Relaxed structures: Co7Ga

In Co7Ga, every Co atom was replaced by Fe, Rh or Ir. Each began in the structure of Co7Ga, and the atoms and the lattice relaxed within its symmetry.

Co7Ga (Fm-3m), spin-polarized, relaxed in HSE06:
{"group": "Fm-3m", "cell": {"a": 7.2}, "sites": [["Co", "4a", 0, 0, 0], ["Co", "24d", 0, 0.25, 0.25], ["Ga", "4b", 0, 0, 0.5]]}

Fe7Ga (Fm-3m), spin-polarized, relaxed in r2SCAN+rVV10:
{"group": "Fm-3m", "cell": {"a": 7.278}, "sites": [["Fe", "4a", 0, 0, 0], ["Fe", "24d", 0, 0.25, 0.25], ["Ga", "4b", 0, 0, 0.5]]}

Fe7Ga (Fm-3m), spin-polarized, relaxed in HSE06:
{"group": "Fm-3m", "cell": {"a": 7.435}, "sites": [["Fe", "4a", 0, 0, 0], ["Fe", "24d", 0, 0.25, 0.25], ["Ga", "4b", 0, 0, 0.5]]}

Rh7Ga (Fm-3m), relaxed in r2SCAN+rVV10:
{"group": "Fm-3m", "cell": {"a": 7.575}, "sites": [["Ga", "4b", 0, 0, 0.5], ["Rh", "4a", 0, 0, 0], ["Rh", "24d", 0, 0.25, 0.25]]}

Ir7Ga (Fm-3m), relaxed in r2SCAN+rVV10:
{"group": "Fm-3m", "cell": {"a": 7.662}, "sites": [["Ga", "4b", 0, 0, 0.5], ["Ir", "4a", 0, 0, 0], ["Ir", "24d", 0, 0.25, 0.25]]}

Ir7Ga (Fm-3m), relaxed in HSE12:
{"group": "Fm-3m", "cell": {"a": 7.636}, "sites": [["Ga", "4b", 0, 0, 0.5], ["Ir", "4a", 0, 0, 0], ["Ir", "24d", 0, 0.25, 0.25]]}

Rh7Ga (Fm-3m), held on the lattice of Co7Ga, relaxed in r2SCAN:
{"group": "Fm-3m", "cell": {"a": 7.099}, "sites": [["Ga", "4b", 0, 0, 0.5], ["Rh", "4a", 0, 0, 0], ["Rh", "24d", 0, 0.25, 0.25]]}

Rh7Ga (Fm-3m), held on the lattice of Co7Ga, relaxed in PBEsol:
{"group": "Fm-3m", "cell": {"a": 6.994}, "sites": [["Ga", "4b", 0, 0, 0.5], ["Rh", "4a", 0, 0, 0], ["Rh", "24d", 0, 0.25, 0.25]]}

Rh7Ga (Fm-3m), held on the lattice of Co7Ga, relaxed in r2SCAN+rVV10:
{"group": "Fm-3m", "cell": {"a": 7.074}, "sites": [["Ga", "4b", 0, 0, 0.5], ["Rh", "4a", 0, 0, 0], ["Rh", "24d", 0, 0.25, 0.25]]}

Rh7Ga (Fm-3m), held on the lattice of Co7Ga, relaxed in HSE06:
{"group": "Fm-3m", "cell": {"a": 7.2}, "sites": [["Ga", "4b", 0, 0, 0.5], ["Rh", "4a", 0, 0, 0], ["Rh", "24d", 0, 0.25, 0.25]]}
